Relaxed surfaces of MoTa6N7 (P-62m)

Miller indices refer to the conventional cell with roughly a = 5.2 Å, c = 20.3 Å. A slab's termination, or an adsorbate's site, needn't be the most stable one. Unless it was free, the lattice is the bulk crystal's, which may come from another functional.

A (11-20) slab (12 Mo, 84 N and 72 Ta atoms), relaxed in r2SCAN with the first 84 atoms held:
168
Lattice="8.9977 0 0 0 20.2741 0 0 0 23.7114" pbc="T T F"
N 1.762 2.895 10.049
N 7.236 2.895 10.049
N 1.765 8.679 10.047
N 7.232 8.679 10.047
N 1.765 11.595 10.047
N 7.232 11.595 10.047
N 1.762 17.379 10.049
N 7.236 17.379 10.049
N 1.749 0 10.057
N 7.249 0 10.057
N 1.748 5.783 10.057
N 7.25 5.783 10.057
N 1.748 14.491 10.057
N 7.25 14.491 10.057
N 4.499 0 10.489
N 4.499 2.895 10.504
N 4.499 5.783 10.488
N 4.499 8.679 10.508
N 4.499 11.595 10.508
N 4.499 14.491 10.488
N 4.499 17.379 10.504
Mo 0 0 11.067
Ta 2.999 1.443 11.067
Ta 5.998 1.443 11.067
Ta 0 2.895 11.067
Ta 2.999 4.346 11.067
Ta 5.998 4.346 11.067
Mo 0 5.777 11.067
Ta 2.999 7.229 11.067
Ta 5.998 7.229 11.067
Ta 0 8.697 11.067
Ta 2.999 10.137 11.067
Ta 5.998 10.137 11.067
Ta 0 11.577 11.067
Ta 2.999 13.045 11.067
Ta 5.998 13.045 11.067
Mo 0 14.497 11.067
Ta 2.999 15.928 11.067
Ta 5.998 15.928 11.067
Ta 0 17.379 11.067
Ta 2.999 18.831 11.067
Ta 5.998 18.831 11.067
N 2.737 2.895 12.647
N 6.261 2.895 12.647
N 2.734 8.679 12.645
N 6.264 8.679 12.645
N 2.734 11.595 12.645
N 6.264 11.595 12.645
N 2.737 17.379 12.647
N 6.261 17.379 12.647
N 2.75 0 12.654
N 6.248 0 12.654
N 2.751 5.783 12.655
N 6.247 5.783 12.655
N 2.751 14.491 12.655
N 6.247 14.491 12.655
N 0 0 13.086
N 0 2.895 13.101
N 0 5.783 13.085
N 0 8.679 13.105
N 0 11.595 13.105
N 0 14.491 13.085
N 0 17.379 13.101
Mo 4.499 0 13.664
Ta 1.5 1.443 13.664
Ta 7.498 1.443 13.664
Ta 4.499 2.895 13.664
Ta 1.5 4.346 13.664
Ta 7.498 4.346 13.664
Mo 4.499 5.777 13.664
Ta 1.5 7.229 13.664
Ta 7.498 7.229 13.664
Ta 4.499 8.697 13.664
Ta 1.5 10.137 13.664
Ta 7.498 10.137 13.664
Ta 4.499 11.577 13.664
Ta 1.5 13.045 13.664
Ta 7.498 13.045 13.664
Mo 4.499 14.497 13.664
Ta 1.5 15.928 13.664
Ta 7.498 15.928 13.664
Ta 4.499 17.379 13.664
Ta 1.5 18.831 13.664
Ta 7.498 18.831 13.664
N 2.811 0 7.57
N 6.187 0 7.57
N 2.747 2.891 7.554
N 6.251 2.891 7.554
N 2.809 5.786 7.574
N 6.189 5.786 7.574
N 2.753 8.673 7.553
N 6.244 8.673 7.553
N 2.753 11.601 7.553
N 6.244 11.601 7.553
N 2.809 14.488 7.574
N 6.189 14.488 7.574
N 2.747 17.383 7.554
N 6.251 17.383 7.554
N 0 0 7.909
N 0 5.782 7.91
N 0 14.492 7.91
N 0 2.892 7.968
N 0 8.677 7.953
N 0 11.597 7.953
N 0 17.382 7.968
Ta 1.54 1.444 8.402
Ta 7.458 1.444 8.402
Ta 4.499 2.893 8.431
Ta 1.54 4.343 8.4
Ta 7.458 4.343 8.4
Ta 1.536 7.239 8.398
Ta 7.462 7.239 8.398
Ta 4.499 8.656 8.437
Ta 1.548 10.137 8.395
Ta 7.45 10.137 8.395
Ta 4.499 11.619 8.437
Ta 1.536 13.035 8.398
Ta 7.462 13.035 8.398
Ta 1.54 15.931 8.4
Ta 7.458 15.931 8.4
Ta 4.499 17.381 8.431
Ta 1.54 18.831 8.402
Ta 7.458 18.831 8.402
Mo 4.499 0 8.453
Mo 4.499 5.777 8.453
Mo 4.499 14.497 8.453
N 1.726 0 15.237
N 7.272 0 15.237
N 1.703 2.892 15.223
N 7.294 2.892 15.223
N 1.728 5.776 15.235
N 7.269 5.776 15.235
N 1.692 8.668 15.223
N 7.306 8.668 15.223
N 1.692 11.607 15.223
N 7.306 11.607 15.223
N 1.728 14.498 15.235
N 7.269 14.498 15.235
N 1.703 17.382 15.223
N 7.294 17.382 15.223
N 4.499 2.895 15.788
N 4.499 17.379 15.788
N 4.499 8.708 15.874
N 4.499 11.566 15.874
Ta 3.066 1.386 16.122
Ta 5.932 1.386 16.122
Ta 3.058 4.393 16.131
Ta 5.94 4.393 16.131
Ta 3.084 7.168 16.112
Ta 5.914 7.168 16.112
Ta 2.934 10.137 16.112
Ta 6.063 10.137 16.112
Ta 3.084 13.106 16.112
Ta 5.914 13.106 16.112
Ta 3.058 15.881 16.131
Ta 5.94 15.881 16.131
Ta 3.066 18.888 16.122
Ta 5.932 18.888 16.122
Mo 0 0 16.236
Mo 0 5.738 16.232
Mo 0 14.536 16.232
Ta 0 2.913 16.282
Ta 0 8.692 16.308
Ta 0 11.583 16.308
Ta 0 17.361 16.282
N 4.499 0 16.836
N 4.499 5.774 16.844
N 4.499 14.5 16.844

A (11-21) slab (12 Mo, 84 N and 72 Ta atoms), relaxed in r2SCAN with the first 66 atoms held:
168
Lattice="8.9977 0 0 4.4988 20.4398 0 0 0 25.8392" pbc="T T F"
Mo 4.499 19.78 11.028
N 7.232 8.078 11.12
N 10.763 8.078 11.12
Ta 2.999 0.771 11.211
Ta 5.998 0.771 11.211
N 4.499 5.15 11.189
Ta 8.998 2.211 11.396
N 7.232 10.971 11.491
N 10.763 10.971 11.491
Ta 2.999 3.651 11.58
Ta 5.998 3.651 11.58
N 4.499 8.019 11.576
Mo 8.998 5.07 11.762
Ta 2.999 6.51 11.947
Ta 5.998 6.51 11.947
N 4.499 10.912 11.947
N 7.25 13.841 11.868
N 10.746 13.841 11.868
Ta 8.998 7.967 12.133
N 7.236 16.708 12.227
N 10.76 16.708 12.227
Ta 2.999 9.395 12.316
Ta 5.998 9.395 12.316
N 4.499 13.787 12.295
Ta 8.998 10.823 12.499
N 7.249 19.578 12.603
N 10.747 19.578 12.603
Ta 2.999 12.28 12.686
Ta 5.998 12.28 12.686
N 4.499 16.65 12.678
Mo 8.998 13.72 12.87
N 2.737 2.01 12.963
N 6.261 2.01 12.963
N 4.499 19.523 13.031
Ta 5.998 15.139 13.052
Ta 11.997 15.139 13.052
Ta 8.998 16.578 13.237
N 2.751 4.874 13.338
N 6.247 4.874 13.338
N 8.998 1.953 13.414
Ta 5.998 18.019 13.421
Ta 11.997 18.019 13.421
Mo 8.998 19.45 13.604
N 2.734 7.748 13.696
N 6.264 7.748 13.696
Ta 1.5 0.441 13.788
Ta 7.498 0.441 13.788
N 8.998 4.82 13.765
Ta 4.499 1.881 13.972
N 2.734 10.641 14.067
N 6.264 10.641 14.067
Ta 1.5 3.321 14.157
Ta 7.498 3.321 14.157
N 8.998 7.689 14.153
Mo 4.499 4.74 14.338
N 6.247 13.511 14.445
N 11.749 13.511 14.445
Ta 1.5 6.18 14.523
Ta 7.498 6.18 14.523
N 8.998 10.582 14.523
Ta 4.499 7.637 14.71
N 6.261 16.377 14.804
N 11.735 16.377 14.804
Ta 7.498 9.065 14.893
Ta 10.497 9.065 14.893
N 8.998 13.457 14.872
N 7.293 20.009 7.61
N 10.703 20.01 7.61
N 2.726 2.638 7.896
N 6.272 2.638 7.896
N 4.499 20.212 7.989
N 8.998 2.594 8.345
N 2.805 5.526 8.306
N 6.193 5.526 8.306
Ta 5.939 18.777 8.427
Ta 12.056 18.778 8.427
Mo 8.998 20.194 8.444
Ta 1.537 1.16 8.604
Ta 7.461 1.16 8.604
N 8.998 5.472 8.635
N 2.749 8.393 8.643
N 6.249 8.393 8.642
Ta 4.499 2.431 8.745
Ta 1.548 4.007 8.951
Ta 7.449 4.007 8.951
N 8.998 8.349 9.039
N 2.755 11.302 9.017
N 6.243 11.301 9.017
Mo 4.499 5.436 9.177
Ta 1.532 6.866 9.306
Ta 7.465 6.866 9.306
N 8.998 11.259 9.414
N 6.205 14.181 9.391
N 11.79 14.181 9.391
Ta 4.499 8.242 9.515
N 6.283 17.111 9.624
N 11.712 17.111 9.624
Ta 7.449 9.732 9.671
Ta 10.546 9.732 9.671
N 8.998 14.149 9.757
Ta 4.499 11.21 9.903
Ta 7.451 12.597 10.041
Ta 10.544 12.597 10.041
N 8.998 16.981 10.15
N 6.248 19.926 10.069
N 11.748 19.926 10.069
Mo 4.499 14.083 10.276
N 1.765 2.342 10.406
N 7.233 2.342 10.406
Ta 7.47 15.45 10.414
Ta 10.525 15.45 10.414
N 8.998 19.847 10.457
Ta 4.499 16.945 10.594
N 4.499 2.284 10.818
N 1.745 5.213 10.77
N 7.252 5.213 10.77
Ta 7.532 18.32 10.872
Ta 10.463 18.321 10.872
Ta 4.499 10.522 15.143
N 8.998 16.327 15.231
N 6.247 19.233 15.155
N 11.748 19.233 15.155
Ta 7.507 11.952 15.256
Ta 10.489 11.952 15.257
N 1.693 1.695 15.515
N 7.305 1.695 15.515
Mo 4.499 13.378 15.471
Ta 7.508 14.813 15.602
Ta 10.487 14.813 15.602
N 8.998 19.162 15.7
N 1.728 4.546 15.894
N 7.27 4.546 15.894
Ta 4.499 16.337 15.907
Ta 7.483 17.694 15.996
Ta 10.513 17.694 15.996
N 4.499 1.583 16.142
Mo 4.499 19.161 16.122
Ta 2.958 0.114 16.208
Ta 6.039 0.114 16.208
N 1.698 7.409 16.25
N 7.3 7.409 16.25
Ta 8.998 1.541 16.58
Ta 3.067 3.059 16.61
Ta 5.931 3.059 16.61
N 7.312 10.319 16.631
N 10.684 10.319 16.631
Mo 8.998 4.405 16.894
N 4.499 7.367 16.888
Ta 3.077 5.817 16.953
Ta 5.921 5.817 16.953
N 7.25 13.18 16.972
N 10.745 13.18 16.972
Ta 8.998 7.279 17.323
Ta 2.934 8.75 17.322
Ta 6.063 8.75 17.321
N 7.29 16.048 17.347
N 10.706 16.047 17.347
N 4.499 10.197 17.353
N 4.499 4.343 17.5
Ta 8.998 10.116 17.706
Ta 3.09 11.72 17.721
Ta 5.907 11.72 17.721
N 4.499 15.864 17.83
Mo 8.998 13.148 17.93
Ta 5.922 14.477 17.998
Ta 12.073 14.477 17.998
Ta 8.998 15.649 18.251
N 4.499 13.02 18.603

A (10-10) slab (9 Mo, 63 N and 54 Ta atoms), relaxed in r2SCAN with the first 42 atoms held:
126
Lattice="5.1948 0 0 0 20.2741 0 0 0 26.8969" pbc="T T F"
Mo 2.597 0 11.949
N 4.617 0 11.949
Ta 2.597 2.895 11.949
N 4.632 2.895 11.949
Mo 2.597 5.777 11.949
N 4.616 5.783 11.949
Ta 2.597 8.697 11.949
N 4.636 8.679 11.949
Ta 2.597 11.577 11.949
N 4.636 11.595 11.949
Mo 2.597 14.497 11.949
N 4.616 14.491 11.949
Ta 2.597 17.379 11.949
N 4.632 17.379 11.949
Ta 0 1.443 13.448
Ta 0 4.346 13.448
Ta 0 7.229 13.448
Ta 0 10.137 13.448
Ta 0 13.045 13.448
Ta 0 15.928 13.448
Ta 0 18.831 13.448
N 1.588 0 13.698
N 1.58 2.895 13.711
N 1.588 5.783 13.697
N 1.578 8.679 13.714
N 1.578 11.595 13.714
N 1.588 14.491 13.697
N 1.58 17.379 13.711
N 4.185 0 14.699
N 4.178 2.895 14.686
N 4.186 5.783 14.7
N 4.176 8.679 14.682
N 4.176 11.595 14.682
N 4.186 14.491 14.7
N 4.178 17.379 14.686
Ta 2.597 1.443 14.948
Ta 2.597 4.346 14.948
Ta 2.597 7.229 14.948
Ta 2.597 10.137 14.948
Ta 2.597 13.045 14.948
Ta 2.597 15.928 14.948
Ta 2.597 18.831 14.948
Ta 0.081 2.824 7.449
Ta 0.072 8.531 7.442
Ta 0.072 11.743 7.442
Ta 0.081 17.45 7.449
Mo 0.1 0 7.523
N 1.982 2.884 7.532
N 1.985 5.797 7.549
Mo 0.1 5.874 7.517
N 1.982 8.66 7.535
N 1.982 11.614 7.535
Mo 0.1 14.4 7.517
N 1.985 14.477 7.549
N 1.982 17.39 7.532
N 1.986 0 7.554
Ta 2.572 1.434 8.901
Ta 2.563 4.353 8.887
Ta 2.583 7.224 8.908
Ta 2.542 10.137 8.867
Ta 2.583 13.05 8.908
Ta 2.563 15.921 8.887
Ta 2.572 18.84 8.901
N 4.185 0 9.205
N 4.207 2.89 9.174
N 4.184 5.784 9.198
N 4.208 8.677 9.166
N 4.208 11.597 9.166
N 4.184 14.49 9.198
N 4.207 17.384 9.174
N 1.587 0 10.226
N 1.584 2.895 10.217
N 1.588 5.784 10.224
N 1.584 8.68 10.211
N 1.584 11.594 10.211
N 1.588 14.49 10.224
N 1.584 17.38 10.217
Ta 0.003 1.439 10.44
Ta 0.002 4.349 10.441
Ta 0.004 7.226 10.439
Ta 0.006 10.137 10.442
Ta 0.004 13.048 10.439
Ta 0.002 15.925 10.441
Ta 0.003 18.835 10.44
N 2.021 0 16.446
N 2.041 2.894 16.434
N 2.02 5.785 16.447
N 2.039 8.679 16.437
N 2.039 11.595 16.437
N 2.02 14.489 16.447
N 2.041 17.38 16.434
Mo 5.192 0 16.457
Ta 0.003 2.896 16.464
Mo 5.191 5.779 16.457
Ta 5.193 8.69 16.465
Ta 5.193 11.584 16.465
Mo 5.191 14.495 16.457
Ta 0.003 17.378 16.464
Ta 2.63 1.441 17.93
Ta 2.63 4.349 17.931
Ta 2.628 7.23 17.931
Ta 2.628 10.137 17.927
Ta 2.628 13.044 17.931
Ta 2.63 15.925 17.931
Ta 2.63 18.833 17.93
N 4.179 2.895 18.245
N 4.179 17.379 18.245
N 4.18 0 18.259
N 4.179 5.786 18.258
N 4.173 8.683 18.265
N 4.173 11.591 18.265
N 4.179 14.488 18.258
N 1.605 2.895 19.142
N 1.595 8.687 19.149
N 1.595 11.587 19.149
N 1.605 17.38 19.142
N 1.605 0 19.163
N 1.611 5.786 19.168
N 1.611 14.488 19.168
Ta 0.139 1.437 19.272
Ta 0.14 4.352 19.275
Ta 0.14 7.22 19.271
Ta 0.14 10.137 19.279
Ta 0.14 13.054 19.271
Ta 0.14 15.922 19.275
Ta 0.139 18.837 19.272

A (10-11) slab (9 Mo, 63 N and 54 Ta atoms), relaxed in r2SCAN with the first 42 atoms held:
126
Lattice="5.1948 0 0 2.5974 20.7672 0 0 0 27.8011" pbc="T T F"
N 4.185 19.414 11.842
Ta 5.195 0.109 11.911
Ta 2.597 7.516 12.019
N 4.636 7.498 12.015
Ta 5.195 14.9 12.121
N 6.775 16.374 12.179
N 1.58 1.47 12.482
Ta 5.195 2.944 12.54
Ta 2.597 10.327 12.642
N 4.636 10.345 12.646
Ta 5.195 17.734 12.75
N 6.782 19.197 12.819
N 1.588 4.293 13.094
Ta 5.195 5.758 13.164
Mo 2.597 13.178 13.275
N 4.616 13.172 13.274
N 4.178 1.259 13.433
Ta 5.195 20.551 13.375
N 1.578 7.116 13.738
Ta 5.195 8.597 13.794
Ta 2.597 15.992 13.899
N 4.632 15.992 13.899
Ta 2.597 2.619 14.004
N 4.186 4.075 14.073
N 1.578 9.963 14.37
Ta 5.195 11.436 14.424
Mo 2.597 18.818 14.526
N 4.617 18.818 14.526
Ta 2.597 5.433 14.628
N 4.176 6.906 14.683
N 6.783 12.793 14.98
Ta 5.195 14.25 15.049
N 2.035 0.877 15.154
Ta 5.195 0.877 15.154
Ta 2.597 8.272 15.258
N 4.176 9.753 15.315
N 6.775 15.61 15.619
Ta 5.195 17.085 15.678
N 2.018 3.697 15.779
Mo 5.195 3.69 15.778
Ta 2.597 11.111 15.888
N 4.186 12.576 15.959
N 6.849 20.26 7.525
Ta 2.859 0.789 7.717
N 2.04 8.327 7.692
Ta 5.336 8.584 7.692
Ta 3.496 15.205 7.732
N 3.968 17.168 7.801
N 4.147 2.366 8.103
N 2.024 11.308 8.319
Ta 5.301 11.367 8.268
Ta 2.728 3.861 8.365
Ta 2.729 18.67 8.429
N 4.173 20.149 8.434
N 4.165 5.257 8.694
Ta 2.616 6.698 8.831
N 2.098 14.266 8.823
Ta 5.245 0.717 9.011
N 1.578 2.198 8.969
Mo 5.279 14.17 9.034
N 4.24 8.124 9.311
Ta 2.585 9.582 9.336
Ta 5.163 16.933 9.451
Ta 5.201 3.574 9.596
N 1.567 5.044 9.628
N 7.166 17.045 9.559
N 4.214 10.951 9.943
Ta 2.603 12.444 9.945
Mo 5.188 19.777 10.145
Ta 5.204 6.387 10.22
N 7.218 19.777 10.161
N 1.586 7.879 10.336
Ta 2.593 15.249 10.614
Ta 2.596 1.84 10.733
N 4.172 13.745 10.651
N 4.636 1.849 10.777
Ta 5.205 9.248 10.862
N 1.601 10.72 10.935
N 4.183 16.598 11.221
Ta 2.576 18.064 11.302
Mo 2.581 4.663 11.384
N 4.61 4.662 11.38
Ta 5.213 12.087 11.49
N 6.785 13.558 11.549
N 6.785 18.427 16.251
Ta 5.209 19.892 16.305
N 2.03 6.531 16.4
Ta 5.182 6.541 16.422
Ta 2.577 13.919 16.5
N 4.183 15.387 16.577
N 4.19 0.496 16.855
Ta 2.597 1.976 16.942
N 2.035 9.37 17.022
Ta 5.188 9.369 17.061
Ta 2.595 16.739 17.183
N 4.17 18.245 17.159
N 4.182 3.329 17.452
Ta 2.599 4.807 17.561
N 2.023 12.206 17.641
Mo 5.189 12.207 17.657
N 1.606 0.275 17.836
Ta 2.593 19.535 17.861
N 4.158 6.142 18.173
Ta 2.613 7.64 18.191
N 1.977 14.94 18.245
Ta 5.167 15.052 18.347
Ta 5.19 1.638 18.465
N 1.613 3.085 18.46
N 4.175 9.009 18.848
Ta 2.645 10.49 18.782
Mo 5.276 17.798 18.767
Ta 5.218 4.464 18.971
N 7.287 17.721 18.979
N 1.555 5.944 19.066
Ta 5.328 7.35 19.448
N 4.173 11.826 19.366
Ta 2.731 13.306 19.37
N 7.228 20.699 19.474
Ta 2.698 0.017 19.554
N 1.544 8.833 19.683
Mo 2.727 2.517 20.042
N 3.974 14.803 19.996
N 4.62 2.851 20.079
Ta 5.454 10.417 20.081
Ta 3.489 16.762 20.062
N 1.661 11.705 20.276
